Relaxed structures from a DFT study of an O vacancy holding one H in amorphous InGaZnO4 (cooled at 270 K/ps)

They can include metastable forms and reference structures, such as a clean host or a free molecule. Learned potentials proposed many of the starting structures, and made any amorphous part.

A periodic cell (Ga24HIn24O95Zn24, charge +1), relaxed in r2SCAN:
168
Lattice="12.9055 0 0 0 12.9055 0 0 0 12.9055" pbc="T T T"
Zn 11.781 1.974 0.094
O 6.128 9.667 0.071
Zn 11.041 11.164 0.064
In 10.232 7.702 0.281
Ga 4.042 2.851 0.367
O 0.53 0.968 0.467
O 2.985 9.943 0.595
In 3.698 6.307 0.724
O 12.647 10.526 0.845
Zn 1.414 11.362 0.761
In 0.462 6.976 0.853
O 10.635 5.699 0.96
O 5.49 12.459 0.955
O 1.153 4.998 1.077
O 8.065 3.997 1.16
O 8.5 8.572 1.229
O 9.268 11.264 1.167
In 9.608 0.468 1.639
O 5.497 2.7 1.591
O 10.65 2.469 1.715
Zn 9.822 4.212 1.85
O 11.728 7.937 1.856
In 6.536 8.655 1.917
O 2.984 2.343 1.974
Ga 1.41 1.274 2.054
O 4.63 7.805 2.052
Ga 3.154 8.994 2.153
O 1.923 7.635 2.285
O 1.941 12.446 2.288
Ga 6.868 3.611 2.396
O 3.798 5.185 2.494
Zn 12.264 9.702 2.535
Zn 6.435 12.02 2.63
Zn 9.065 9.975 2.697
In 1.962 4.212 2.852
O 8.024 0.222 2.967
O 11.209 0.245 3.079
O 0.591 2.584 3.058
Zn 10.814 6.668 3.065
O 7.085 10.249 3.214
In 4.663 1.836 3.288
O 6.585 5.122 3.443
O 9.585 5.144 3.625
O 3.665 9.966 3.587
In 11.545 2.27 3.699
In 4.844 6.402 3.768
O 10.709 10.231 3.81
O 4.889 12.744 3.823
O 6.616 7.598 3.911
O 9.295 7.747 3.938
O 0.721 9.506 3.899
O 6.804 2.514 3.972
In 2.898 11.852 3.978
Ga 8.084 6.28 4.061
In 1.411 7.516 4.324
Ga 11.007 11.966 4.422
Ga 8.103 1.18 4.515
O 12.204 7.122 4.544
O 9.58 2.309 4.615
O 1.72 5.424 4.559
O 4.185 3.166 4.826
O 2.329 0.712 4.932
In 6.817 9.222 5.218
O 12.697 11.927 5.245
O 11.741 4.144 5.268
In 6.099 4.03 5.402
In 10.431 8.632 5.446
Ga 3.506 9.371 5.495
Ga 0.478 10.247 5.544
O 9.841 12.729 5.626
O 12.526 1.794 5.725
In 9.607 4.132 5.654
Zn 5.427 12.217 5.657
O 7.885 5.378 5.764
O 4.772 5.744 5.791
O 7.145 0.285 5.875
Ga 0.802 0.395 5.902
Ga 12.03 5.891 5.861
O 8.659 9.815 5.884
O 5.142 10.312 5.851
O 2.255 10.742 5.86
Zn 2.895 4.897 5.993
Zn 3.352 1.941 6.06
O 12.104 9.379 6.546
Ga 0.187 3.38 6.625
O 10.448 6.584 6.601
Zn 10.675 1.31 6.66
O 2.138 3.254 6.883
In 8.614 11.623 6.883
O 4.622 0.57 7.049
O 6.591 7.924 6.998
O 6.555 2.956 7.059
O 0.281 5.227 7.133
O 9.852 2.928 7.341
Zn 8.071 6.461 7.371
O 1.523 0.44 7.623
Ga 6.487 1.182 7.61
In 4.79 7.038 7.616
O 11.717 0.281 7.935
O 3.133 5.762 7.853
O 3.601 8.84 7.949
Ga 3.26 0.235 8.298
H 2.356 6.151 8.3
Zn 11.495 9.847 8.331
O 7.503 12.657 8.328
O 12.599 2.933 8.436
O 9.768 10.81 8.393
Zn 10.59 6.783 8.528
O 8.75 7.849 8.588
Ga 0.18 1.187 8.745
Zn 2.9 3.703 8.79
O 8.099 5.092 8.79
Zn 2.017 8.334 8.794
Ga 7.09 8.607 8.847
Zn 6.687 3.772 8.878
O 6.208 10.339 8.864
Ga 0.246 5.231 9.018
O 0.84 6.987 9.124
Ga 4.385 10.088 9.112
O 3.181 11.499 9.103
In 10.474 3.203 9.284
O 3.315 1.701 9.373
O 6.406 1.825 9.408
O 11.257 8.303 9.441
O 11.355 5.213 9.523
O 5.708 7.485 9.511
In 10.643 12.287 9.512
O 4.712 4.058 9.608
O 12.238 10.985 9.781
Ga 7.049 11.767 9.868
O 10.154 1.296 10.044
O 1.567 4.435 9.989
Ga 4.836 2.262 10.227
In 1.292 11.352 10.227
O 0.697 0.524 10.364
Zn 9.549 8.504 10.383
O 1.469 9.289 10.429
Ga 8.352 5.378 10.595
Zn 12.785 8.035 10.557
O 7.513 8.973 10.797
O 4.33 9.548 10.936
O 8.54 11.761 10.97
O 9.486 3.88 11.1
O 6.887 4.491 11.232
Zn 5.104 5.24 11.154
O 5.787 12.262 11.153
O 9.401 6.67 11.361
Ga 5.818 8.351 11.363
Zn 9.198 0.683 11.543
In 11.087 5.138 11.829
Zn 2.698 8.762 11.829
Ga 1.642 0.877 11.897
O 5.161 1.991 12.005
O 12.377 3.507 11.954
In 1.504 4.189 12.044
O 12.157 7.01 12.048
O 10.182 9.498 12.037
O 2.4 12.054 12.002
O 2.566 2.378 12.116
O 5.215 6.879 12.227
Zn 7.858 3.237 12.326
Ga 6.24 0.597 12.537
O 3.756 4.536 12.526
O 2.163 7.096 12.467
In 8.22 10.22 12.5
In 4.514 11.12 12.513
O 10.728 0.257 12.73
O 7.904 1.313 12.796

A periodic cell (Ga24HIn24O95Zn24, charge +1), relaxed in HSE06:
168
Lattice="12.9055 0 0 0 12.9055 0 0 0 12.9055" pbc="T T T"
Zn 11.77 1.97 0.101
O 6.125 9.653 0.084
Zn 11.025 11.138 0.09
In 10.218 7.67 0.292
Ga 4.04 2.852 0.369
O 0.527 0.973 0.463
O 2.992 9.96 0.604
In 3.71 6.304 0.717
Zn 1.401 11.371 0.775
O 10.612 5.678 0.926
In 0.466 6.968 0.852
O 12.639 10.525 0.87
O 5.51 12.444 0.929
O 1.149 4.996 1.062
O 8.059 3.961 1.164
O 8.489 8.548 1.248
O 9.252 11.252 1.17
In 9.608 0.451 1.636
O 5.478 2.709 1.608
O 10.638 2.457 1.725
Zn 9.809 4.212 1.848
O 11.721 7.902 1.854
In 6.532 8.655 1.93
Ga 1.409 1.292 2.043
O 2.978 2.359 1.985
O 4.63 7.809 2.062
Ga 3.148 8.989 2.147
O 1.903 7.65 2.29
O 1.936 12.469 2.288
Ga 6.855 3.617 2.396
O 3.788 5.209 2.49
Zn 12.257 9.669 2.546
Zn 6.439 12.025 2.62
Zn 9.053 9.974 2.7
In 1.954 4.227 2.833
O 8.025 0.239 2.956
O 0.574 2.603 3.028
O 11.187 0.234 3.089
Zn 10.818 6.675 3.108
O 7.076 10.244 3.217
In 4.654 1.849 3.295
O 6.583 5.125 3.449
O 9.582 5.144 3.623
O 3.638 9.994 3.563
In 11.546 2.246 3.679
In 4.848 6.401 3.765
O 10.695 10.23 3.823
O 4.881 12.764 3.816
O 6.618 7.595 3.917
O 0.704 9.485 3.916
O 6.812 2.53 3.971
O 9.296 7.739 3.98
In 2.892 11.875 3.968
Ga 8.086 6.275 4.073
In 1.409 7.506 4.319
Ga 11.004 11.959 4.435
Ga 8.094 1.194 4.503
O 1.735 5.422 4.538
O 9.596 2.292 4.63
O 12.219 7.112 4.559
O 4.205 3.153 4.838
O 2.314 0.716 4.922
In 6.819 9.21 5.228
O 12.701 11.936 5.242
O 11.718 4.173 5.302
In 6.098 4.032 5.403
Ga 3.5 9.384 5.443
In 10.411 8.655 5.469
Ga 0.475 10.254 5.54
In 9.604 4.113 5.647
Zn 5.437 12.218 5.645
O 12.548 1.83 5.691
O 9.864 12.717 5.657
O 7.903 5.362 5.764
O 4.78 5.747 5.781
O 5.144 10.302 5.816
O 2.253 10.746 5.835
O 7.161 0.288 5.865
Ga 0.792 0.408 5.906
Ga 12.006 5.917 5.894
O 8.639 9.828 5.911
Zn 2.9 4.907 5.983
Zn 3.326 1.942 6.057
O 12.088 9.401 6.538
Zn 10.696 1.336 6.627
Ga 0.19 3.415 6.608
O 10.449 6.643 6.627
O 2.138 3.276 6.881
In 8.613 11.637 6.896
O 4.633 0.57 7.042
O 6.564 2.95 7.043
O 6.585 7.911 7.004
O 0.287 5.253 7.131
O 9.868 2.938 7.349
Zn 8.075 6.47 7.371
O 1.582 0.486 7.597
Ga 6.479 1.18 7.601
In 4.778 7.057 7.608
O 3.139 5.774 7.847
O 11.821 0.356 7.883
O 3.592 8.831 7.972
Ga 3.296 0.232 8.303
H 2.356 6.154 8.28
Zn 11.483 9.839 8.335
O 7.442 12.62 8.315
O 12.624 2.971 8.429
O 9.811 10.894 8.391
Zn 10.589 6.787 8.559
O 8.743 7.87 8.597
Ga 0.273 1.249 8.727
Zn 2.915 3.719 8.799
O 8.081 5.11 8.791
Zn 2.009 8.328 8.817
Zn 6.69 3.771 8.858
Ga 7.074 8.582 8.871
O 6.194 10.307 8.888
Ga 0.254 5.216 9.017
O 0.841 6.971 9.137
Ga 4.376 10.067 9.129
O 3.188 11.495 9.097
In 10.495 3.189 9.283
O 3.339 1.7 9.37
O 6.412 1.829 9.393
In 10.777 12.351 9.426
O 11.364 5.203 9.519
O 5.68 7.476 9.509
O 11.252 8.316 9.461
O 4.726 4.054 9.609
O 12.296 11.008 9.725
Ga 7.004 11.752 9.871
O 10.167 1.275 10.032
O 1.571 4.429 10.001
Ga 4.853 2.264 10.227
In 1.324 11.357 10.22
O 0.723 0.539 10.34
Zn 9.538 8.489 10.404
O 1.464 9.295 10.44
Ga 8.363 5.36 10.591
Zn 12.784 8.017 10.563
O 7.497 8.928 10.82
O 4.327 9.54 10.953
O 8.438 11.714 11.018
O 9.504 3.87 11.074
O 5.715 12.274 11.123
O 6.906 4.488 11.243
Zn 5.121 5.222 11.169
O 9.412 6.649 11.353
Ga 5.804 8.335 11.372
Zn 9.201 0.583 11.516
In 11.092 5.133 11.82
Ga 1.635 0.871 11.897
Zn 2.678 8.787 11.852
O 5.157 1.994 12.007
O 12.375 3.506 11.957
In 1.497 4.166 12.046
O 2.374 12.047 12
O 2.557 2.368 12.139
O 12.165 6.991 12.058
O 10.162 9.466 12.068
O 5.223 6.865 12.241
Zn 7.871 3.216 12.32
Ga 6.234 0.585 12.503
O 3.748 4.531 12.53
O 2.176 7.117 12.502
In 8.206 10.186 12.515
In 4.525 11.107 12.52
O 10.715 0.241 12.741
O 7.899 1.293 12.735

A periodic cell (Ga24HIn24O95Zn24, charge +1), relaxed in r2SCAN:
168
Lattice="12.9055 0 0 0 12.9055 0 0 0 12.9055" pbc="T T T"
Zn 11.778 1.966 0.026
Zn 11.025 11.123 0.025
O 6.116 9.699 0.112
Ga 4.096 2.877 0.322
In 10.242 7.704 0.302
O 0.535 0.975 0.391
O 2.911 9.962 0.528
Zn 1.36 11.404 0.689
In 3.716 6.315 0.776
In 0.429 6.889 0.81
O 12.623 10.549 0.889
O 5.477 12.496 0.928
O 10.701 5.681 1.015
O 8.073 4.121 1.163
O 1.234 4.974 1.156
O 9.289 11.263 1.184
O 8.508 8.561 1.267
O 5.569 2.844 1.532
In 9.695 0.43 1.647
O 10.695 2.43 1.714
Zn 9.845 4.168 1.841
Ga 1.453 1.354 1.927
O 3.066 2.359 1.926
O 11.752 7.911 1.89
In 6.539 8.64 1.938
O 4.589 7.905 2.05
Ga 3.091 9.02 2.064
O 1.999 12.528 2.148
O 1.867 7.667 2.188
Ga 6.875 3.793 2.414
Zn 6.519 12.008 2.535
O 3.834 5.311 2.6
Zn 12.254 9.69 2.555
Zn 9.072 9.988 2.707
O 8.057 0.24 2.916
In 2.112 4.179 2.926
Zn 10.714 6.632 3.034
O 11.311 0.182 3.103
O 0.689 2.577 3.065
In 4.816 1.861 3.178
O 7.104 10.265 3.206
O 6.5 5.197 3.547
O 3.435 10.061 3.51
O 9.476 5.101 3.627
In 11.627 2.222 3.679
O 10.717 10.198 3.833
In 3.053 12.015 3.768
O 5.019 12.791 3.761
O 6.859 2.591 3.937
O 6.591 7.647 3.938
In 4.674 6.644 3.966
O 9.258 7.713 3.995
O 0.653 9.382 4.003
Ga 8.009 6.292 4.147
In 1.144 7.383 4.1
Ga 8.087 1.214 4.445
Ga 11.124 11.905 4.464
O 9.636 2.214 4.552
O 1.702 5.463 4.58
O 12.033 7.032 4.558
O 4.172 3.086 4.697
O 2.407 0.521 5.065
O 11.707 4.072 5.232
Ga 3.65 9.218 5.204
In 6.807 9.264 5.25
O 12.838 11.764 5.312
In 6 4.049 5.391
In 10.37 8.623 5.478
In 9.532 4.027 5.553
Zn 5.467 12.277 5.645
O 12.627 1.749 5.678
Ga 0.493 10.036 5.702
O 5.086 10.393 5.691
O 10.001 12.662 5.691
O 7.214 0.32 5.846
O 7.903 5.391 5.861
O 4.689 5.659 5.885
Ga 11.932 5.802 5.883
O 8.642 9.842 5.945
Ga 0.822 0.3 5.981
Zn 3.352 1.976 6.016
Zn 2.691 5.165 6.22
O 2.239 9.93 6.266
Ga 0.257 3.36 6.545
O 11.984 9.313 6.629
Zn 10.754 1.298 6.65
O 10.468 6.566 6.767
O 2.207 3.322 6.855
In 8.634 11.683 6.897
O 4.667 0.613 7.04
O 6.575 2.983 7.027
O 6.406 8.048 6.991
O 0.298 5.203 7.068
O 9.849 2.873 7.263
H 2.859 9.34 7.432
Zn 8.461 6.316 7.486
O 1.619 0.487 7.643
Ga 6.492 1.213 7.606
In 4.786 6.954 7.645
O 11.882 0.363 7.924
O 2.989 6.025 7.999
O 3.42 8.802 8.146
Ga 3.343 0.28 8.328
O 7.377 12.608 8.299
O 12.726 3.017 8.379
Zn 11.369 9.889 8.38
O 9.774 10.998 8.465
Zn 11.146 6.827 8.583
O 8.613 7.827 8.606
Ga 0.319 1.304 8.755
Zn 6.702 3.805 8.844
Zn 2.967 3.958 8.761
Ga 6.975 8.576 8.782
O 8.335 4.872 8.905
Zn 1.998 7.521 8.856
O 6.114 10.306 8.896
Ga 0.186 4.943 9.015
O 0.288 6.848 9.12
O 3.184 11.516 9.082
Ga 4.312 10.065 9.216
In 10.082 3.3 9.253
O 3.338 1.751 9.384
O 6.439 1.878 9.395
In 10.818 12.426 9.508
O 4.766 4.14 9.56
O 11.284 5.053 9.565
O 5.637 7.458 9.556
O 11.102 8.423 9.557
O 12.251 10.976 9.824
Ga 6.974 11.735 9.864
O 10.038 1.342 9.979
O 1.619 4.467 10.039
Ga 4.859 2.326 10.199
In 1.325 11.262 10.171
O 0.685 0.509 10.341
O 1.476 9.147 10.333
Zn 9.386 8.408 10.389
Zn 12.697 8.164 10.598
Ga 8.351 5.339 10.729
O 7.472 8.979 10.821
O 4.299 9.526 11.003
Zn 5.103 5.319 11.146
O 8.375 11.776 11.056
O 5.663 12.287 11.096
O 9.45 3.841 11.278
O 6.843 4.495 11.258
O 9.375 6.65 11.446
Ga 5.811 8.362 11.407
Zn 9.157 0.652 11.51
Ga 1.674 0.881 11.827
In 11.099 5.111 11.836
Zn 2.635 8.706 11.803
O 2.386 12.04 11.94
O 5.213 2.036 11.969
O 12.438 3.539 12.014
O 12.109 7.028 12.048
O 2.597 2.374 12.12
In 1.559 4.211 12.088
O 10.156 9.491 12.064
O 5.244 6.896 12.297
Zn 7.769 3.22 12.406
O 2.168 7.01 12.441
Ga 6.24 0.578 12.461
O 3.779 4.566 12.525
In 8.204 10.215 12.521
In 4.482 11.13 12.515
O 10.727 0.245 12.668
O 7.886 1.306 12.784

A periodic cell (Ga24HIn24O95Zn24, charge +1), relaxed in HSE06:
168
Lattice="12.9055 0 0 0 12.9055 0 0 0 12.9055" pbc="T T T"
Zn 11.772 1.964 0.037
Zn 11.018 11.103 0.043
O 6.127 9.683 0.106
Ga 4.093 2.882 0.337
In 10.234 7.688 0.305
O 0.537 0.98 0.378
O 2.927 9.99 0.546
Zn 1.355 11.427 0.695
In 3.744 6.327 0.769
In 0.444 6.914 0.802
O 12.623 10.559 0.909
O 5.496 12.472 0.903
O 10.669 5.681 1.004
O 1.207 4.992 1.134
O 8.061 4.106 1.166
O 9.276 11.26 1.174
O 8.507 8.549 1.276
O 5.555 2.861 1.556
In 9.718 0.414 1.659
O 10.689 2.423 1.732
Zn 9.831 4.167 1.841
Ga 1.456 1.389 1.902
O 3.063 2.396 1.949
O 11.748 7.897 1.877
In 6.544 8.647 1.938
O 4.594 7.926 2.045
Ga 3.091 9.025 2.069
O 2.01 12.571 2.13
O 1.846 7.695 2.201
Ga 6.872 3.803 2.424
Zn 6.536 12.027 2.522
O 3.811 5.35 2.602
Zn 12.251 9.671 2.563
Zn 9.063 9.999 2.697
O 8.075 0.257 2.909
In 2.08 4.219 2.888
O 0.671 2.608 3.027
Zn 10.71 6.628 3.042
O 11.31 0.182 3.125
In 4.811 1.903 3.204
O 7.095 10.268 3.197
O 3.369 10.085 3.514
O 9.466 5.093 3.631
O 6.497 5.199 3.563
In 11.635 2.219 3.675
In 3.074 12.051 3.724
O 5.022 12.828 3.742
O 10.704 10.206 3.836
O 6.874 2.606 3.943
O 6.596 7.65 3.933
In 4.675 6.662 3.969
O 9.262 7.697 4.025
O 0.624 9.356 4.03
In 1.13 7.375 4.095
Ga 8.009 6.285 4.161
Ga 8.09 1.224 4.44
Ga 11.129 11.901 4.481
O 9.651 2.203 4.576
O 1.703 5.466 4.564
O 12.036 7.01 4.553
O 4.212 3.075 4.753
O 2.409 0.501 5.057
O 11.7 4.074 5.235
Ga 3.641 9.236 5.189
In 6.796 9.268 5.241
O 12.842 11.758 5.327
In 6.02 4.053 5.411
In 10.349 8.644 5.478
In 9.541 4.018 5.55
O 5.082 10.408 5.648
Zn 5.471 12.294 5.63
O 12.662 1.771 5.653
Ga 0.48 10.025 5.715
O 10.018 12.655 5.713
O 7.225 0.324 5.838
O 7.92 5.376 5.867
O 4.713 5.668 5.88
Ga 11.921 5.8 5.886
O 8.619 9.857 5.945
Ga 0.823 0.301 5.979
Zn 3.334 1.959 6.03
Zn 2.732 5.147 6.181
O 2.218 9.86 6.282
Ga 0.272 3.376 6.541
Zn 10.775 1.321 6.625
O 11.95 9.321 6.623
O 10.474 6.569 6.777
O 2.217 3.339 6.856
In 8.633 11.693 6.895
O 6.585 2.978 7.039
O 6.372 8.083 6.981
O 4.672 0.604 7.051
O 0.284 5.209 7.069
O 9.881 2.893 7.272
H 2.841 9.312 7.427
Zn 8.498 6.287 7.504
O 1.666 0.512 7.616
Ga 6.484 1.209 7.608
In 4.776 6.978 7.623
O 11.951 0.406 7.879
O 3.002 6.022 7.977
O 3.403 8.788 8.152
Ga 3.364 0.252 8.343
O 7.348 12.588 8.284
O 12.77 3.027 8.375
Zn 11.342 9.89 8.388
O 9.794 11.06 8.454
Zn 11.177 6.819 8.584
O 8.592 7.829 8.592
Ga 0.388 1.327 8.737
Zn 2.975 4.032 8.764
Zn 1.996 7.501 8.849
Ga 6.958 8.57 8.774
Zn 6.703 3.781 8.869
O 8.343 4.853 8.916
O 6.095 10.293 8.911
Ga 0.185 4.93 9.018
O 0.29 6.836 9.128
O 3.168 11.485 9.07
Ga 4.298 10.039 9.224
In 10.086 3.292 9.263
O 3.33 1.683 9.437
O 6.417 1.857 9.397
In 10.891 12.472 9.439
O 5.616 7.462 9.536
O 4.758 4.11 9.577
O 11.291 5.035 9.573
O 11.095 8.418 9.556
O 12.273 11.002 9.78
Ga 6.944 11.732 9.859
O 10.055 1.329 9.975
O 1.618 4.484 10.056
Ga 4.842 2.302 10.208
In 1.328 11.258 10.172
O 0.688 0.516 10.323
Zn 9.374 8.378 10.383
O 1.462 9.154 10.357
Zn 12.689 8.155 10.6
Ga 8.367 5.319 10.733
O 7.467 8.951 10.82
O 4.301 9.515 11.012
O 8.316 11.751 11.072
O 5.625 12.288 11.079
O 6.857 4.478 11.243
Zn 5.112 5.285 11.169
O 9.468 3.835 11.279
O 9.379 6.635 11.445
Ga 5.81 8.346 11.4
Zn 9.165 0.591 11.498
Ga 1.675 0.878 11.811
In 11.104 5.111 11.844
Zn 2.623 8.744 11.824
O 2.365 12.034 11.927
O 5.192 2.03 11.983
O 12.434 3.546 12.027
In 1.548 4.195 12.093
O 12.116 7.015 12.057
O 10.146 9.469 12.078
O 2.579 2.371 12.159
O 5.265 6.88 12.296
Ga 6.23 0.569 12.436
Zn 7.779 3.207 12.406
O 3.767 4.567 12.542
O 2.195 7.048 12.48
In 8.201 10.191 12.514
In 4.502 11.113 12.514
O 10.717 0.239 12.688
O 7.871 1.295 12.729
